Relaxed structures: Fm-3m GeTe(111) on I4/mmm Li2CN2(100)

4 cells of GeTe(111) on 2 of Li2CN2(100), with [1-21] along [010]; the film is strained by +3.8% and −0.1% in the plane and −1.4% along its normal. The learned potential PET-MAD placed the film on the substrate, for up to three pairs of terminations. DFT then relaxed up to 6 Å on each side of the interface, with the rest of the substrate held and the rest of the film rigid, and the same atoms of each slab alone.

The interface (20 C, 28 Ge, 40 Li, 40 N and 28 Te atoms), relaxed in r2SCAN+rVV10:
156
Lattice="7.2704 0 0 0 8.7267 0 0 0 56" pbc="T T F"
Li 0.004 2.379 7.189
Li 3.64 2.379 7.189
N 1.822 3.13 7.182
N 5.457 3.13 7.182
C 1.821 4.357 7.174
C 5.456 4.357 7.174
N 1.821 5.584 7.182
N 5.456 5.584 7.182
Li 0.002 6.348 7.179
Li 3.637 6.348 7.179
N 0.002 1.221 8.935
N 3.637 1.221 8.935
N 0.002 7.496 8.932
N 3.637 7.496 8.932
C 0.002 8.722 8.937
C 3.637 8.722 8.937
Li 1.819 2.181 8.955
Li 5.454 2.181 8.955
Li 1.82 6.538 8.954
Li 5.455 6.538 8.954
Li 0.003 2.185 10.768
Li 3.638 2.185 10.768
N 1.82 3.135 10.781
N 5.455 3.135 10.781
C 1.819 4.361 10.779
C 5.454 4.361 10.779
N 1.817 5.586 10.782
N 5.452 5.586 10.782
Li 3.634 6.541 10.768
Li 7.269 6.541 10.768
C 0 0 12.59
C 3.635 0 12.59
N 0 1.23 12.59
N 3.635 1.23 12.59
Li 1.818 2.182 12.59
Li 5.453 2.182 12.59
Li 1.818 6.545 12.59
Li 5.453 6.545 12.59
N 0 7.496 12.59
N 3.635 7.496 12.59
Li 0 2.182 14.407
Li 3.635 2.182 14.407
N 1.818 3.133 14.407
N 5.453 3.133 14.407
C 1.818 4.363 14.407
C 5.453 4.363 14.407
N 1.818 5.594 14.407
N 5.453 5.594 14.407
Li 0 6.545 14.407
Li 3.635 6.545 14.407
C 0 0 16.225
C 3.635 0 16.225
N 0 1.23 16.225
N 3.635 1.23 16.225
Li 1.818 2.182 16.225
Li 5.453 2.182 16.225
Li 1.818 6.545 16.225
Li 5.453 6.545 16.225
N 0 7.496 16.225
N 3.635 7.496 16.225
Li 0 2.182 18.043
Li 3.635 2.182 18.043
N 1.818 3.133 18.043
N 5.453 3.133 18.043
C 1.818 4.363 18.043
C 5.453 4.363 18.043
N 1.818 5.594 18.043
N 5.453 5.594 18.043
Li 0 6.545 18.043
Li 3.635 6.545 18.043
N 3.626 1.198 19.821
N 7.246 1.199 19.811
Li 1.809 2.132 19.834
Li 5.427 2.154 19.842
C 3.641 8.697 19.85
Li 1.837 6.52 19.883
Li 5.472 6.519 19.895
N 0.018 7.471 19.916
N 3.655 7.469 19.875
C 7.267 8.699 19.864
Li 3.61 2.149 21.642
Li 7.225 2.212 21.585
N 1.783 3.084 21.65
N 5.41 3.122 21.682
C 1.822 4.31 21.673
C 5.451 4.348 21.721
N 1.861 5.538 21.702
Li 0.043 6.463 21.724
Li 3.674 6.524 21.692
N 5.493 5.576 21.763
N 7.169 1.084 23.198
C 7.247 8.612 23.345
N 3.583 1.16 23.362
Li 1.779 1.996 23.422
C 3.62 8.662 23.423
Li 5.376 2.01 23.474
Li 1.949 6.434 23.533
N 3.656 7.434 23.468
Li 5.434 6.571 23.629
N 0.098 7.397 23.614
Ge 0.943 3.89 25.574
Ge 0.941 8.134 25.667
Te 5.808 3.913 26.758
Te 2.187 5.968 26.878
Te 5.805 8.275 26.85
Te 2.215 1.897 26.971
Ge 6.932 1.715 28.376
Ge 6.863 6.092 28.412
Ge 3.162 3.77 28.798
Ge 3.3 8.236 28.895
Te 4.526 1.736 30.312
Te 4.549 6.161 30.33
Te 0.897 8.292 30.288
Te 0.872 3.933 30.368
Ge 2.017 1.733 32.009
Ge 5.652 3.915 32.009
Ge 2.017 6.096 32.009
Ge 5.652 8.278 32.009
Te 6.864 1.733 33.7
Te 3.229 3.915 33.7
Te 6.864 6.096 33.7
Te 3.229 8.278 33.7
Ge 4.441 1.733 35.391
Ge 0.805 3.915 35.391
Ge 4.441 6.096 35.391
Ge 0.805 8.278 35.391
Te 2.017 1.733 37.083
Te 5.652 3.915 37.083
Te 2.017 6.096 37.083
Te 5.652 8.278 37.083
Ge 6.864 1.733 38.774
Ge 3.229 3.915 38.774
Ge 6.864 6.096 38.774
Ge 3.229 8.278 38.774
Te 4.441 1.733 40.466
Te 0.805 3.915 40.466
Te 4.441 6.096 40.466
Te 0.805 8.278 40.466
Ge 2.017 1.733 42.157
Ge 5.652 3.915 42.157
Ge 2.017 6.096 42.157
Ge 5.652 8.278 42.157
Te 3.12 3.918 43.821
Te 3.12 8.282 43.821
Te 6.796 1.737 43.886
Te 6.796 6.1 43.886
Ge 0.813 3.906 45.34
Ge 0.813 8.269 45.34
Ge 4.404 1.744 45.888
Ge 4.404 6.107 45.888
Te 1.874 1.75 47.389
Te 5.461 3.923 47.404
Te 1.874 6.114 47.389
Te 5.461 8.286 47.404
Ge 3.081 3.927 48.738
Ge 3.081 8.29 48.738

The slab of I4/mmm Li2CN2(100) alone (20 C, 40 Li and 40 N atoms), relaxed in r2SCAN+rVV10:
100
Lattice="7.2704 0 0 0 8.7267 0 0 0 30.24" pbc="T T F"
Li 0.004 2.379 6.992
Li 3.64 2.379 6.992
N 1.822 3.13 6.985
N 5.457 3.13 6.985
C 1.821 4.357 6.977
C 5.456 4.357 6.977
N 1.821 5.584 6.986
N 5.456 5.584 6.986
Li 0.002 6.348 6.982
Li 3.637 6.348 6.982
N 0.002 1.221 8.739
N 3.637 1.221 8.739
N 0.002 7.496 8.736
N 3.637 7.496 8.736
C 0.002 8.722 8.74
C 3.637 8.722 8.74
Li 1.819 2.181 8.758
Li 5.454 2.181 8.758
Li 1.82 6.538 8.757
Li 5.455 6.538 8.757
Li 0.003 2.185 10.571
Li 3.638 2.185 10.571
N 1.82 3.135 10.584
N 5.455 3.135 10.584
C 1.819 4.361 10.582
C 5.454 4.361 10.582
N 1.817 5.586 10.585
N 5.452 5.586 10.585
Li 3.634 6.541 10.572
Li 7.269 6.541 10.572
C 0 0 12.393
C 3.635 0 12.393
N 0 1.23 12.393
N 3.635 1.23 12.393
Li 1.818 2.182 12.393
Li 5.453 2.182 12.393
Li 1.818 6.545 12.393
Li 5.453 6.545 12.393
N 0 7.496 12.393
N 3.635 7.496 12.393
Li 0 2.182 14.211
Li 3.635 2.182 14.211
N 1.818 3.133 14.211
N 5.453 3.133 14.211
C 1.818 4.363 14.211
C 5.453 4.363 14.211
N 1.818 5.594 14.211
N 5.453 5.594 14.211
Li 0 6.545 14.211
Li 3.635 6.545 14.211
C 0 0 16.028
C 3.635 0 16.028
N 0 1.23 16.028
N 3.635 1.23 16.028
Li 1.818 2.182 16.028
Li 5.453 2.182 16.028
Li 1.818 6.545 16.028
Li 5.453 6.545 16.028
N 0 7.496 16.028
N 3.635 7.496 16.028
Li 0 2.182 17.846
Li 3.635 2.182 17.846
N 1.818 3.133 17.846
N 5.453 3.133 17.846
C 1.818 4.363 17.846
C 5.453 4.363 17.846
N 1.818 5.594 17.846
N 5.453 5.594 17.846
Li 0 6.545 17.846
Li 3.635 6.545 17.846
C -0.001 0.003 19.662
C 3.635 0.003 19.662
N 3.634 1.231 19.662
N 7.269 1.231 19.662
Li 1.817 2.184 19.667
Li 5.452 2.184 19.667
Li 1.817 6.548 19.664
Li 5.452 6.548 19.664
N -0.001 7.501 19.658
N 3.635 7.501 19.658
Li 3.634 2.197 21.475
Li 7.269 2.197 21.475
N 1.816 3.139 21.506
N 5.452 3.139 21.506
C 1.816 4.367 21.502
C 5.451 4.367 21.502
N 1.816 5.596 21.503
N 5.451 5.596 21.503
Li 3.634 6.538 21.472
Li 7.269 6.538 21.472
C 3.633 0.005 23.25
C 7.268 0.005 23.25
N 3.634 1.233 23.243
N 7.269 1.233 23.243
Li 1.816 2 23.236
Li 5.451 2 23.236
Li 1.816 6.737 23.232
Li 5.451 6.737 23.232
N 3.633 7.503 23.239
N 7.268 7.503 23.239

The strained slab of Fm-3m GeTe(111) alone (28 Ge and 28 Te atoms), relaxed in r2SCAN+rVV10:
56
Lattice="7.2704 0 0 0 8.7267 0 0 0 38.4" pbc="T T F"
Ge 0.93 3.959 7.695
Ge 0.933 8.322 7.696
Te 2.175 1.818 8.993
Te 5.837 3.946 8.97
Te 2.175 6.179 8.993
Te 5.84 8.309 8.972
Ge 6.906 1.778 10.504
Ge 6.906 6.139 10.504
Ge 3.24 3.813 10.97
Ge 3.24 8.177 10.97
Te 4.544 1.76 12.435
Te 0.896 3.917 12.446
Te 4.544 6.124 12.435
Te 0.894 8.281 12.444
Ge 2.022 1.725 14.123
Ge 5.657 3.906 14.123
Ge 2.022 6.088 14.123
Ge 5.657 8.27 14.123
Te 6.869 1.725 15.815
Te 3.234 3.906 15.815
Te 6.869 6.088 15.815
Te 3.234 8.27 15.815
Ge 4.446 1.725 17.506
Ge 0.81 3.906 17.506
Ge 4.446 6.088 17.506
Ge 0.81 8.27 17.506
Te 2.022 1.725 19.198
Te 5.657 3.906 19.198
Te 2.022 6.088 19.198
Te 5.657 8.27 19.198
Ge 6.869 1.725 20.889
Ge 3.234 3.906 20.889
Ge 6.869 6.088 20.889
Ge 3.234 8.27 20.889
Te 4.446 1.725 22.58
Te 0.81 3.906 22.58
Te 4.446 6.088 22.58
Te 0.81 8.27 22.58
Ge 2.022 1.725 24.272
Ge 5.657 3.906 24.272
Ge 2.022 6.088 24.272
Ge 5.657 8.27 24.272
Te 3.125 3.91 25.935
Te 3.125 8.273 25.935
Te 6.801 1.729 26.001
Te 6.801 6.092 26.001
Ge 0.818 3.898 27.454
Ge 0.818 8.261 27.454
Ge 4.409 1.736 28.003
Ge 4.409 6.099 28.003
Te 1.879 1.742 29.504
Te 5.466 3.915 29.518
Te 1.879 6.106 29.504
Te 5.466 8.278 29.518
Ge 3.086 3.919 30.853
Ge 3.086 8.282 30.853
